Relaxed point defects in BaHfTe3 (Pnma)

Each is one defect in a periodic cell, named by the atoms that it adds and removes. Nearby atoms may have rearranged, and its site needn't be the most stable one. Unless it was free, the lattice is the bulk crystal's, which may come from another functional.

One interstitial Ba atom (Ba13Hf12Te36, charge +1, atomic moments summing to 0.6 μB), loosely relaxed in r2SCAN+rVV10:
61
Lattice="9.6992 0 0 0 12.8369 0 0 0 16.0218" pbc="T T T"
Te 6.536 1.056 0.108
Te 6.545 5.348 0.104
Hf 1.81 9.633 0.711
Hf 1.783 1.31 0.806
Hf 1.781 5.136 0.803
Te 0.021 7.158 1.518
Te 0.05 12.098 1.497
Te 9.522 3.209 1.661
Ba 8.228 9.645 2.228
Ba 5.586 3.21 2.799
Ba 5.247 7.433 2.848
Ba 5.232 11.822 2.856
Te 2.782 1.153 3.421
Te 2.784 5.266 3.421
Te 2.609 9.62 3.4
Te 7.596 0.974 4.56
Te 7.595 5.434 4.566
Te 7.508 9.616 5.12
Ba 0.548 3.21 5.193
Ba 0.672 7.438 5.328
Ba 0.673 11.818 5.328
Te 4.555 3.207 6.299
Te 4.494 7.498 6.362
Te 4.489 11.754 6.362
Hf 6.381 1.061 7.09
Hf 6.381 5.351 7.095
Hf 6.161 9.623 7.484
Te 1.532 1.102 7.943
Te 1.539 5.303 7.94
Te 1.535 9.618 7.977
Te 8.044 3.212 8.064
Te 8.004 7.471 8.184
Te 8.009 11.79 8.172
Hf 3.264 3.208 8.953
Hf 3.161 7.429 8.968
Hf 3.163 11.829 8.967
Te 5.07 1.067 9.715
Te 5.065 5.346 9.717
Te 4.939 9.628 9.937
Ba 9.031 1.094 10.791
Ba 9.029 5.318 10.794
Ba 9.062 9.624 10.8
Te 2.081 3.212 11.446
Te 2.005 7.456 11.478
Te 2.003 11.806 11.476
Te 6.919 7.507 12.534
Te 6.916 11.75 12.528
Te 6.93 3.208 12.576
Ba 4.271 1.059 13.167
Ba 4.275 5.37 13.168
Ba 4.086 9.632 13.214
Te 0.353 1.138 14.235
Te 0.352 5.281 14.232
Te 0.266 9.63 14.311
Hf 8.192 7.339 14.969
Hf 8.185 11.894 14.966
Hf 8.174 3.194 15.063
Te 3.541 3.223 15.782
Te 6.351 9.621 15.803
Te 3.368 7.435 15.862
Te 3.369 11.839 15.865
